Relaxed crystal structures

Sn3Ir2S3 (R-3), relaxed in r2SCAN+rVV10:
{"group": "R-3", "cell": {"a": 12.514, "c": 7.437}, "sites": [["Ir", "3b", 0, 0, 0.5], ["Ir", "9d", 0.5, 0, 0.5], ["Sn", "18f", 0.1578, 0.9758, 0.3187], ["S", "18f", 0.0594, 0.7815, 0.1182]]}

SnIrS (P21/c), relaxed in r2SCAN+rVV10:
{"group": "P2_1/c", "cell": {"a": 6.238, "b": 6.183, "c": 6.25, "beta": 111.56}, "sites": [["Ir", "4e", 0.2976, -0.0141, 0.3056], ["Sn", "4e", 0.1465, 0.3671, 0.3741], ["S", "4e", 0.3516, 0.6308, 0.1837]]}

SnIrS (Pca21), relaxed in r2SCAN+rVV10:
{"group": "Pca2_1", "cell": {"a": 6.041, "b": 6.025, "c": 6.116}, "sites": [["Ir", "4a", 0.9727, 0.2833, 0.012], ["Sn", "4a", 0.6272, 0.8687, 0.6332], ["S", "4a", 0.3813, 0.6257, 0.3753]]}

SnOsS (P21/c), relaxed in r2SCAN+rVV10:
{"group": "P2_1/c", "cell": {"a": 6.391, "b": 6.335, "c": 6.337, "beta": 121.56}, "sites": [["Os", "4e", 0.2827, 0.9832, 0.2698], ["Sn", "4e", 0.163, 0.3545, 0.3371], ["S", "4e", 0.344, 0.63, 0.1601]]}

SnRuS (P21/c), relaxed in r2SCAN+rVV10:
{"group": "P2_1/c", "cell": {"a": 6.385, "b": 6.339, "c": 6.34, "beta": 122.64}, "sites": [["Ru", "4e", 0.2806, 0.9823, 0.2659], ["Sn", "4e", 0.1641, 0.3524, 0.3355], ["S", "4e", 0.3432, 0.626, 0.158]]}

SnIrS (P21/c), relaxed in PBEsol:
{"group": "P2_1/c", "cell": {"a": 6.231, "b": 6.162, "c": 6.233, "beta": 111.68}, "sites": [["Ir", "4e", 0.2994, -0.0163, 0.3057], ["Sn", "4e", 0.1463, 0.3661, 0.3733], ["S", "4e", 0.3514, 0.6317, 0.183]]}
